Relaxed crystal structures

Mn3GeH (Pm-3m), relaxed in r2SCAN:
{"group": "Pm-3m", "cell": {"a": 3.845}, "sites": [["Mn", "3c", 0, 0.5, 0.5], ["Ge", "1a", 0, 0, 0], ["H", "1b", 0.5, 0.5, 0.5]]}

Mn3ZnN (Pm-3m), relaxed in r2SCAN:
{"group": "Pm-3m", "cell": {"a": 3.942}, "sites": [["Mn", "3c", 0, 0.5, 0.5], ["Zn", "1a", 0, 0, 0], ["N", "1b", 0.5, 0.5, 0.5]]}

Mn3GaN (Pm-3m), relaxed in r2SCAN:
{"group": "Pm-3m", "cell": {"a": 3.993}, "sites": [["Mn", "3c", 0, 0.5, 0.5], ["Ga", "1a", 0, 0, 0], ["N", "1b", 0.5, 0.5, 0.5]]}

Mn3SnN (Pm-3m), relaxed in r2SCAN:
{"group": "Pm-3m", "cell": {"a": 4.087}, "sites": [["Mn", "3c", 0, 0.5, 0.5], ["Sn", "1a", 0, 0, 0], ["N", "1b", 0.5, 0.5, 0.5]]}

Mn3PtN (Pm-3m), relaxed in r2SCAN:
{"group": "Pm-3m", "cell": {"a": 3.99}, "sites": [["Mn", "3c", 0, 0.5, 0.5], ["Pt", "1a", 0, 0, 0], ["N", "1b", 0.5, 0.5, 0.5]]}

Mn3GeC (Pm-3m), relaxed in r2SCAN:
{"group": "Pm-3m", "cell": {"a": 3.998}, "sites": [["Mn", "3c", 0, 0.5, 0.5], ["Ge", "1a", 0, 0, 0], ["C", "1b", 0.5, 0.5, 0.5]]}

Mn3GeC (R-3m), relaxed in PBE:
{"group": "R-3m", "cell": {"a": 5.285, "c": 6.94}, "sites": [["Mn", "9d", 0.5, 0, 0.5], ["Ge", "3b", 0, 0, 0.5], ["C", "3a", 0, 0, 0]]}

Mn3PtH (P-4m2), relaxed in r2SCAN:
{"group": "P-4m2", "cell": {"a": 3.845, "c": 4.049}, "sites": [["Mn", "1a", 0, 0, 0], ["Mn", "2g", 0, 0.5, 0.4797], ["Pt", "1b", 0.5, 0.5, 0], ["H", "1d", 0, 0, 0.5]]}

Mn3NiH (P-4m2), relaxed in r2SCAN:
{"group": "P-4m2", "cell": {"a": 3.703, "c": 3.957}, "sites": [["Mn", "1a", 0, 0, 0], ["Mn", "2g", 0, 0.5, 0.4773], ["Ni", "1b", 0.5, 0.5, 0], ["H", "1d", 0, 0, 0.5]]}

Mn3RhN (Pm-3m), relaxed in r2SCAN:
{"group": "Pm-3m", "cell": {"a": 3.927}, "sites": [["Mn", "3c", 0, 0.5, 0.5], ["Rh", "1a", 0, 0, 0], ["N", "1b", 0.5, 0.5, 0.5]]}

Mn3RuN (Pm-3m), relaxed in r2SCAN:
{"group": "Pm-3m", "cell": {"a": 3.921}, "sites": [["Mn", "3c", 0, 0.5, 0.5], ["Ru", "1a", 0, 0, 0], ["N", "1b", 0.5, 0.5, 0.5]]}
